Relaxed surfaces of NbSi2 (P6222)

Miller indices refer to the conventional cell with roughly a = 4.8 Å, c = 6.5 Å. A slab's termination, or an adsorbate's site, needn't be the most stable one. Unless it was free, the lattice is the bulk crystal's, which may come from another functional.

A (0001) slab (6 Nb and 12 Si atoms), relaxed in LDA:
18
Lattice="4.7451 0 0 -2.3726 4.1094 0 0 0 25.6697" pbc="T T F"
Si 3.531 0.689 7.364
Nb 1.186 2.055 7.44
Si -1.159 3.421 7.364
Si 1.124 0.664 9.547
Si 1.248 3.445 9.547
Nb -1.186 2.055 9.594
Nb 2.373 0 11.735
Si 0.009 1.315 11.752
Si 2.363 2.794 11.752
Si 3.601 0.65 13.918
Nb 1.186 2.055 13.935
Si -1.229 3.46 13.918
Si 1.137 0.641 16.123
Nb -1.186 2.055 16.076
Si 1.235 3.468 16.123
Nb 2.373 0 18.23
Si 0.011 1.395 18.306
Si 2.362 2.714 18.306

A (10-11) slab (9 Nb and 18 Si atoms), relaxed in LDA:
27
Lattice="4.7451 0 0 2.3726 7.7187 0 0 0 25.2654" pbc="T T F"
Si 3.604 6.503 7.598
Si 4.737 4.321 8.126
Si 3.492 1.48 8.636
Nb 5.994 6.627 8.613
Nb 2.367 3.713 9.173
Nb 1.163 0.721 9.708
Si 3.619 5.86 9.871
Si 4.749 2.949 10.229
Si 3.504 0.014 10.916
Si 5.876 5.186 10.859
Si 2.361 2.189 11.483
Nb 3.562 4.422 12.048
Si 3.603 7.048 12.05
Nb 4.735 1.499 12.633
Si 1.231 3.67 13.215
Nb 5.934 6.296 13.217
Si 2.361 0.81 13.783
Si 3.504 2.985 14.35
Si 3.503 5.532 14.406
Si 4.749 0.049 15.036
Si 5.992 4.858 15.395
Nb 1.163 2.278 15.557
Nb 4.74 7.004 16.093
Si 3.492 1.519 16.629
Nb 3.622 4.091 16.652
Si 2.365 6.396 17.14
Si 5.977 4.215 17.667

A (11-21) slab (15 Nb and 30 Si atoms), relaxed in LDA:
45
Lattice="8.0751 0 0 3.8926 7.075 0 0 0 24.5392" pbc="T T F"
Si 7.741 5.407 7.45
Si 2.303 0.686 7.588
Nb 9.089 3.022 7.578
Si 7.305 1.21 7.823
Si 4.679 5.724 7.784
Nb 6.065 3.515 7.876
Si 3.537 2.819 8.134
Si 10.164 5.215 8.122
Nb 4.865 0.522 8.249
Si 1.064 1.408 9.634
Nb 6.349 6.154 9.721
Si 7.716 3.824 9.753
Si 5.961 2.005 10.046
Si 4.623 4.236 9.986
Nb 11.254 6.618 9.964
Si 3.529 1.351 10.331
Nb 2.125 3.649 10.412
Si 8.811 5.983 10.445
Nb 7.741 2.197 11.915
Si 6.37 4.538 11.879
Si 4.914 6.921 11.927
Si 6.016 0.301 12.27
Nb 4.589 2.715 12.27
Si 3.171 5.113 12.27
Si 8.822 4.457 12.612
Nb 7.416 6.778 12.624
Si 2.133 2.033 12.661
Si 7.765 0.591 14.094
Nb 4.958 5.324 14.127
Si 6.295 2.985 14.208
Si 4.549 1.17 14.493
Si 3.24 3.418 14.553
Nb 9.924 5.832 14.575
Si 2.109 0.509 14.786
Nb 8.803 2.831 14.819
Si 7.433 5.173 14.905
Nb 6.377 1.416 16.29
Si 5.005 3.686 16.405
Si 3.603 6.111 16.417
Nb 3.176 1.807 16.663
Si 8.49 6.684 16.717
Si 9.984 4.086 16.755
Si 7.468 3.739 16.951
Nb 6.043 5.995 16.961
Si 0.711 1.251 17.09

A (11-20) slab (15 Nb and 30 Si atoms), relaxed in LDA with the first 18 atoms held:
45
Lattice="6.5338 0 0 0 8.2188 0 0 0 25.5073" pbc="T T F"
Si 2.178 0.656 10.898
Nb 4.356 2.055 10.949
Nb 2.178 6.164 10.949
Si 4.356 7.563 10.898
Si 2.178 3.454 11
Si 4.356 4.765 11
Nb 0 0 12.135
Si 0 2.798 12.135
Si 0 5.421 12.135
Nb 2.178 2.055 13.321
Si 4.356 3.454 13.271
Si 2.178 4.765 13.271
Nb 4.356 6.164 13.321
Si 4.356 0.656 13.372
Si 2.178 7.563 13.372
Si 0 1.311 14.508
Nb 0 4.109 14.508
Si 0 6.908 14.508
Nb 0 0 7.486
Si 6.4 2.517 7.515
Si 0.134 5.701 7.515
Si 4.338 0.614 8.594
Si 4.316 3.407 8.551
Si 2.218 4.812 8.551
Si 2.196 7.605 8.594
Nb 2.145 2.067 8.671
Nb 4.389 6.152 8.671
Nb 0 4.109 9.698
Si 6.519 1.283 9.771
Si 0.015 6.936 9.771
Si 2.182 0.656 15.642
Si 4.352 7.563 15.642
Nb 4.343 2.056 15.673
Si 2.173 3.454 15.739
Si 4.361 4.765 15.739
Nb 2.19 6.163 15.673
Nb 0 0 16.876
Si 6.499 2.73 16.936
Si 0.035 5.489 16.936
Nb 2.222 2.047 17.93
Nb 4.312 6.172 17.93
Si 4.328 0.679 18.032
Si 4.344 3.508 17.957
Si 2.19 4.711 17.957
Si 2.205 7.539 18.032

A (10-10) slab (18 Nb and 36 Si atoms), relaxed in LDA:
54
Lattice="4.7451 0 0 0 13.0677 0 0 0 27.1082" pbc="T T F"
Nb 2.373 4.356 7.657
Si 3.548 2.233 8.074
Si 1.197 6.479 8.074
Si 3.397 8.894 8.366
Si 1.348 12.886 8.366
Si 0 4.356 8.719
Si 0 10.89 8.807
Nb 3.636 0.018 9.437
Nb 1.218 2.196 9.437
Nb 3.527 6.515 9.437
Nb 1.109 8.693 9.437
Si 2.373 10.89 10.146
Si 2.373 4.356 10.26
Si 3.531 2.192 10.818
Si 1.214 6.519 10.818
Si 1.271 0.006 10.873
Si 3.474 8.706 10.873
Nb 0 4.356 11.525
Nb 0 10.89 11.523
Si 3.532 0.008 12.128
Si 1.253 2.192 12.143
Si 3.492 6.52 12.143
Si 1.213 8.703 12.128
Si 2.373 10.89 12.816
Si 2.373 4.356 12.854
Nb 1.197 0.014 13.553
Nb 3.569 2.164 13.555
Nb 1.176 6.547 13.555
Nb 3.548 8.698 13.553
Si 0 4.356 14.293
Si 0 10.89 14.254
Si 1.159 2.17 14.981
Si 3.586 6.542 14.981
Si 1.12 8.726 14.965
Si 3.625 13.054 14.965
Nb 2.373 4.356 15.585
Nb 2.373 10.89 15.583
Si 3.643 2.172 16.235
Si 1.102 6.54 16.235
Si 3.587 8.726 16.29
Si 1.158 13.053 16.29
Si 0 10.89 16.848
Si 0 4.356 16.963
Nb 1.264 2.16 17.671
Nb 3.481 6.552 17.671
Nb 1.155 8.73 17.671
Nb 3.59 13.049 17.671
Si 2.373 4.356 18.301
Si 2.373 10.89 18.389
Si 3.72 2.36 18.742
Si 1.025 6.352 18.742
Si 3.569 8.766 19.034
Si 1.176 13.013 19.034
Nb 0 10.89 19.451

A (10-12) slab (15 Nb and 30 Si atoms), relaxed in LDA:
45
Lattice="4.7451 0 0 0 10.4995 0 0 0 27.6029" pbc="T T F"
Si 3.577 0.61 7.618
Si 4.663 3.734 7.985
Si 3.624 6.557 8.285
Nb 1.186 10.298 8.347
Nb 2.357 2.665 8.743
Si 3.552 9.064 9.023
Nb 1.221 5.678 9.13
Si 4.741 1.71 9.457
Si 1.208 8.121 9.796
Si 3.563 4.612 9.953
Si 2.393 0.49 10.434
Si 1.124 3.558 10.792
Nb 3.581 7.042 10.86
Nb 0.001 9.964 11.236
Nb 3.545 2.448 11.661
Si 1.142 5.952 11.659
Si 2.341 8.943 12.037
Si 1.225 1.358 12.524
Si 3.618 4.909 12.501
Si 0.011 7.811 12.989
Si 3.515 0.326 13.361
Nb 1.196 3.814 13.369
Nb 2.376 6.777 13.801
Si 3.515 2.728 14.242
Nb 1.196 9.739 14.233
Si 0.011 5.742 14.614
Si 1.225 1.696 15.079
Si 3.618 8.644 15.102
Si 2.341 4.61 15.565
Nb 3.545 0.605 15.942
Si 1.142 7.601 15.943
Nb 0.001 3.589 16.367
Nb 3.581 6.511 16.743
Si 1.124 9.996 16.811
Si 2.393 2.564 17.169
Si 3.563 8.942 17.65
Si 1.208 5.432 17.807
Si 4.741 1.344 18.146
Nb 1.221 7.875 18.473
Si 3.552 4.49 18.58
Nb 2.357 0.388 18.86
Nb 1.186 3.255 19.256
Si 3.624 6.996 19.318
Si 4.663 9.82 19.618
Si 3.577 2.444 19.985

A (22-43) slab (30 Nb and 60 Si atoms), relaxed in LDA:
90
Lattice="8.2188 0 0 4.1094 14.8804 0 0 0 24.2451" pbc="T T F"
Si 3.404 2.471 7.444
Si 4.68 12.337 7.411
Nb 4.176 0.021 7.529
Nb 10.236 12.389 7.534
Si 5.637 14.763 7.465
Si 10.93 14.797 7.47
Si 8.8 2.298 7.554
Nb 6.134 2.384 7.554
Si 7.602 12.376 7.565
Si 4.792 4.327 8.399
Si 7.591 4.35 8.424
Si 5.676 6.858 8.433
Nb 2.028 4.33 8.519
Si 2.666 6.84 8.467
Nb 8.276 6.899 8.526
Si 7.584 9.362 8.504
Si 4.671 9.223 8.582
Nb 10.254 9.332 8.626
Si 8.861 11.274 9.442
Si 7.546 1.35 9.49
Si 3.454 11.254 9.491
Nb 6.157 11.258 9.496
Si 6.915 13.749 9.522
Si 9.516 13.737 9.548
Nb 4.125 13.752 9.525
Nb 2.047 1.331 9.569
Si 4.747 1.316 9.61
Si 8.856 3.302 10.479
Nb 4.144 5.721 10.454
Si 6.924 5.747 10.484
Si 9.531 5.751 10.544
Si 3.456 8.222 10.526
Si 3.45 3.242 10.583
Nb 6.163 3.26 10.559
Nb 6.147 8.233 10.59
Si 8.846 8.197 10.63
Si 3.451 0.223 11.592
Nb 6.164 0.195 11.626
Si 7.537 10.126 11.638
Nb 10.264 10.132 11.585
Si 4.747 10.175 11.582
Si 5.435 12.606 11.601
Nb 8.227 12.597 11.61
Si 11.038 12.597 11.609
Si 0.66 0.181 11.656
Nb 2.055 2.138 12.619
Si 4.769 2.152 12.589
Si 2.819 4.617 12.636
Si 5.435 4.608 12.644
Nb 8.227 4.617 12.635
Si 7.537 7.088 12.607
Si 7.561 2.111 12.653
Si 4.748 7.039 12.663
Nb 2.045 7.082 12.66
Si 8.846 9.017 13.615
Si 3.456 8.992 13.719
Nb 6.147 8.98 13.656
Si 9.531 11.463 13.701
Nb 6.162 13.954 13.686
Si 11.668 13.972 13.662
Nb 4.145 11.492 13.791
Si 6.924 11.467 13.761
Si 8.856 13.911 13.766
Si 0.638 1.017 14.635
Nb 6.157 1.002 14.676
Si 1.297 3.476 14.697
Nb 4.125 3.461 14.72
Si 6.916 3.465 14.724
Nb 6.157 5.956 14.75
Si 3.437 0.983 14.755
Si 8.862 5.94 14.804
Si 3.454 5.959 14.755
Nb 10.254 7.882 15.619
Si 7.584 7.852 15.741
Si 4.671 7.991 15.663
Nb 8.276 10.314 15.719
Nb 10.247 12.883 15.727
Si 5.676 10.355 15.812
Si 10.885 10.374 15.778
Si 4.792 12.887 15.846
Si 7.591 12.864 15.821
Si 4.69 0.035 16.691
Nb 8.286 2.313 16.716
Nb 2.017 4.824 16.711
Si 7.602 4.838 16.68
Nb 6.133 14.83 16.691
Si 2.712 2.417 16.775
Si 5.638 2.45 16.78
Si 4.679 4.877 16.834
Si 11.623 14.743 16.801

A (21-31) slab (21 Nb and 42 Si atoms), relaxed in LDA with the first 24 atoms held:
63
Lattice="8.0751 0 0 1.1042 10.4413 0 0 0 25.2029" pbc="T T F"
Si 3.166 5.957 10.696
Nb 7.417 7.647 10.707
Nb 7.746 3.015 10.959
Nb 4.59 3.603 11.211
Si 0.736 5.367 11.157
Si 1.035 0.737 11.506
Si 6.014 1.25 11.725
Si 2.13 3.017 11.768
Si 3.593 8.822 11.923
Nb 3.525 0.736 12.218
Si 8.452 9.486 12.207
Nb 4.958 6.545 12.47
Nb 1.801 7.133 12.722
Si 6.023 8.896 12.668
Si 6.322 4.267 13.017
Si 3.225 4.78 13.236
Si 7.417 6.546 13.28
Si 7.776 1.911 13.434
Si 4.56 2.574 13.719
Nb 0.736 4.265 13.729
Nb 2.169 10.074 13.981
Nb 5.984 0.221 14.233
Si 2.13 1.984 14.179
Si 3.534 7.797 14.528
Si 4.916 8.704 7.42
Nb 4.865 0.471 7.909
Si 1.7 8.848 7.936
Nb 6.291 6.415 8.068
Si 7.295 8.711 8.174
Nb 3.277 6.907 8.281
Si 7.654 4.176 8.531
Si 4.553 4.654 8.683
Si 0.743 6.35 8.666
Si 1.073 1.818 9.009
Si 6.044 2.363 9.091
Nb 2.102 4.127 9.272
Nb 3.575 9.917 9.437
Nb 7.391 0.039 9.639
Si 3.526 1.84 9.624
Si 4.928 7.654 10.02
Si 1.861 8.11 10.257
Si 6.02 9.916 10.305
Si 6.367 5.295 10.415
Si 8.528 8.302 14.795
Si 4.627 10.092 14.752
Si 4.975 5.462 14.899
Nb 6.011 7.814 15.146
Si 1.774 6.124 15.2
Nb 6.338 3.169 15.453
Si 7.404 5.532 15.725
Nb 3.171 3.757 15.761
Si 7.739 0.845 16.046
Si 4.556 1.477 16.198
Si 0.713 3.15 16.275
Nb 2.134 0.891 16.587
Si 2.236 8.953 16.587
Si 7.171 9.482 16.77
Nb 3.634 6.663 16.917
Si 4.679 9.117 17.076
Si 5.233 4.618 17.198
Nb 8.474 7.284 17.196
Si 1.629 5.106 17.49
Si 6.026 6.973 17.755

A (10-13) slab (18 Nb and 36 Si atoms), relaxed in LDA with the first 21 atoms held:
54
Lattice="4.7451 0 0 2.3726 13.9526 0 0 0 26.6333" pbc="T T F"
Si 1.135 2.48 11.239
Si 1.237 7.131 11.239
Si 4.745 11.203 11.546
Nb 3.559 1.244 11.894
Nb 3.559 5.895 11.894
Si 2.373 9.889 12.242
Si 1.237 0.008 12.549
Si 1.135 4.659 12.549
Nb 4.745 8.73 12.856
Si 3.61 3.5 13.163
Si 5.881 12.802 13.163
Si 2.373 7.572 13.47
Nb 1.186 2.264 13.818
Nb 3.559 11.566 13.818
Si 4.745 6.258 14.167
Si 3.508 1.028 14.474
Si 5.982 10.33 14.474
Nb 2.373 5.1 14.781
Si 3.508 9.171 15.088
Si 3.61 13.822 15.088
Si 4.745 3.941 15.395
Si 5.919 9.151 7.327
Si 3.567 0.175 7.567
Nb 3.552 8.546 8.113
Nb 3.538 13.185 8.144
Si 4.659 3.172 8.492
Si 5.887 7.215 8.707
Si 5.902 11.905 8.684
Nb 2.344 1.992 9.049
Si 3.622 10.79 9.188
Si 3.65 6.164 9.288
Si 4.732 0.923 9.58
Nb 1.207 4.871 9.975
Nb 5.945 9.538 9.992
Si 4.762 13.503 10.326
Si 3.569 3.67 10.57
Si 3.51 8.315 10.615
Nb 2.39 12.352 10.944
Nb 5.934 7.941 15.691
Nb 5.933 12.562 15.708
Si 2.341 2.554 16.175
Si 3.526 11.356 16.372
Si 3.561 6.682 16.536
Nb 4.689 1.465 16.696
Si 6.045 10.157 17.016
Si 1.167 5.61 17.134
Si 2.32 0.238 17.367
Nb 3.525 4.265 17.569
Nb 3.675 9.012 17.638
Si 2.497 13.023 17.915
Si 1.157 3.356 18.139
Si 6.08 7.876 18.299
Nb 4.825 11.799 18.484
Si 2.367 10.761 19.127

A (21-30) slab (21 Nb and 42 Si atoms), relaxed in LDA with the first 24 atoms held:
63
Lattice="6.5338 0 0 0 12.5544 0 0 0 25.9667" pbc="T T F"
Nb 0 4.932 11.025
Nb 4.356 11.209 11.025
Si 2.178 9.826 11.24
Si 4.356 8.538 11.488
Si 0 2.184 11.554
Nb 2.178 7.174 11.802
Si 0 12.164 12.05
Si 4.356 5.81 12.116
Si 2.178 4.522 12.364
Nb 4.356 3.139 12.578
Nb 0 9.416 12.578
Si 2.178 1.755 12.793
Si 4.356 0.468 13.041
Si 0 6.668 13.107
Nb 2.178 11.658 13.355
Si 0 4.093 13.603
Si 4.356 10.293 13.669
Si 2.178 9.006 13.917
Nb 0 1.345 14.132
Nb 4.356 7.622 14.132
Si 2.178 6.239 14.346
Si 4.356 4.951 14.594
Si 0 11.152 14.66
Nb 2.178 3.587 14.908
Si 6.311 10.932 7.661
Nb 6.509 8.461 8.028
Nb 4.338 2.17 8.143
Si 2.155 0.993 8.199
Si 4.266 12.14 8.438
Si 0.034 5.892 8.505
Nb 2.117 10.811 8.772
Si 0.012 3.137 8.858
Si 4.317 9.357 8.976
Si 2.178 8.149 9.209
Nb 6.481 0.413 9.443
Nb 4.355 6.729 9.581
Si 2.174 5.393 9.717
Si 4.355 4.05 9.906
Si 6.517 10.196 10.037
Nb 2.18 2.682 10.262
Si 0.008 7.667 10.494
Si 4.359 1.322 10.61
Si 2.166 0.035 10.774
Si 0.004 8.609 15.1
Si 4.352 2.225 15.2
Si 2.183 0.939 15.447
Nb 4.351 12.124 15.631
Nb 6.514 5.842 15.727
Si 2.198 10.733 15.833
Si 4.337 9.451 16.203
Si 0.021 3.157 16.265
Nb 2.124 8.081 16.447
Si 4.249 6.665 16.73
Si 6.517 0.452 16.788
Si 2.154 5.321 16.991
Nb 4.291 4.011 17.099
Nb 0.051 10.355 17.217
Si 2.175 2.556 17.406
Si 6.233 7.873 17.437
Si 4.381 1.412 17.621
Nb 2.271 12.49 17.862
Si 2.405 9.919 18.209
Si 4.48 11.342 18.238

A (11-22) slab (18 Nb and 36 Si atoms), relaxed in LDA:
54
Lattice="8.0751 0 0 0 8.2188 0 0 0 25.1007" pbc="T T F"
Si 2.762 7.644 7.385
Nb 2.836 2.082 7.528
Si 2.782 4.723 7.55
Si 5.242 1.405 7.745
Si 5.151 6.678 7.746
Nb 5.287 4.039 7.827
Si 7.743 4.736 8.095
Si 7.565 7.666 8.139
Nb 7.678 2.08 8.204
Si 1.41 0.655 9.297
Si 1.445 3.454 9.267
Nb 1.423 6.173 9.298
Si 3.893 2.816 9.693
Si 3.897 5.417 9.661
Nb 3.908 8.211 9.65
Si 6.37 0.663 9.964
Nb 6.352 6.175 10.012
Si 6.313 3.472 10.071
Si 0.07 7.572 11.228
Nb 0.044 2.058 11.275
Si 0.019 4.773 11.307
Si 2.496 1.293 11.576
Nb 2.481 4.102 11.591
Si 2.489 6.898 11.56
Nb 4.948 2.058 11.928
Si 4.976 4.772 11.892
Si 4.919 7.56 11.951
Si 6.759 3.451 13.15
Si 6.702 0.663 13.209
Nb 6.73 6.167 13.172
Si 1.114 2.788 13.54
Si 1.107 5.402 13.524
Nb 1.121 8.211 13.509
Si 3.584 0.664 13.794
Nb 3.559 6.167 13.825
Si 3.533 3.463 13.872
Si 5.365 7.582 15.03
Nb 5.326 2.066 15.088
Si 5.308 4.772 15.137
Si 7.781 1.308 15.44
Si 7.784 6.925 15.408
Nb 7.77 4.102 15.451
Nb 2.18 2.064 15.802
Si 2.193 4.765 15.803
Si 2.157 7.563 15.833
Nb 4 6.189 16.896
Si 3.935 0.626 17.006
Si 4.113 3.557 16.961
Nb 6.391 8.149 17.274
Si 6.527 2.569 17.354
Si 6.436 5.514 17.356
Si 0.821 0.614 17.551
Nb 0.767 6.192 17.573
Si 0.841 3.535 17.716
